Trigonal HgSiCl6 from first principles

This crystal was built from CdSiF6 (R-3; itself a constructed crystal) by replacing F by Cl, then replacing Cd by Hg.

The geometry is from HSE06 (VASP, 450 eV cutoff) under symmetry constraints. Single-point runs followed with G0W0@r2SCAN (VASP). Values from r2SCAN (VASP) follow a separate relaxation.

Computing times, on virtual CPUs of a shared Intel Xeon server
Method | k-points | One run
HSE06 (VASP) | 3×3×3 | not given
r2SCAN (VASP) | 5×5×5 | not given
GLLB-SC (GPAW) | 5×5×5 | 88 s on 2 CPUs
r2SCAN-L (VASP) | 5×5×5 | not given
DD-r2SCANH (VASP) | 3×3×3 | not given
G0W0@r2SCAN (VASP) | 3×3×3 | not given
evGW0@r2SCAN (VASP) | 2×2×2 | not given
One run is the wall time to compute the 8-atom cell from scratch, at fixed geometry with those k-points, plus any analysis of its bands, orbitals and charges, which differs between methods. One run of DD-r2SCANH (VASP) leaves out the run for its permittivity. Semilocal runs correct the energies, forces and stresses of HSE06 (VASP) for a coarse k-mesh, and a single run's time leaves them out.

A machine-learned potential finds that this structure, once disturbed, distorts and gains at least 24 meV per atom. The G0W0@r2SCAN k-mesh misses a band edge, which was reached by a step of 0.08 eV along the r2SCAN bands. Spin-orbit coupling is left out of the properties listed below, though the crystal holds Hg. The HSE06 k-mesh is coarse, which can put its gap about 0.05 eV off.

The crystal is trigonal (R-3). Its primitive cell in fractional coordinates:
a, b, c = 6.616, 6.616, 6.616 Å; α, β, γ = 55.7°, 55.7°, 55.7°
Cl 0.7119 0.1235 0.4382
Cl 0.2881 0.8765 0.5618
Cl 0.1235 0.4382 0.7119
Cl 0.8765 0.5618 0.2881
Cl 0.4382 0.7119 0.1235
Cl 0.5618 0.2881 0.8765
Si 0.5 0.5 0.5
Hg 0 0 0

Property | HSE06 | G0W0@r2SCAN | r2SCAN
Band gap (eV) | 2.66 | 3.29 | 1.90
Formation energy (eV/atom) | −0.806 | n/a | −0.924
Volume per atom (Å³) | 23.05 | n/a | 22.68
Harmonic-mean electron mass (m_e) | n/a | n/a | 0.494
Harmonic-mean hole mass (m_e) | n/a | n/a | 1.39

In HSE06 the gap is indirect; the conduction edge is mainly Hg s and Cl p. The self-consistent evGW0@r2SCAN in the program VASP gives a band gap of 3.49 eV.

At 0 K, the machine-learned potential PET-MAD-S 1.6 finds it unstable against strain.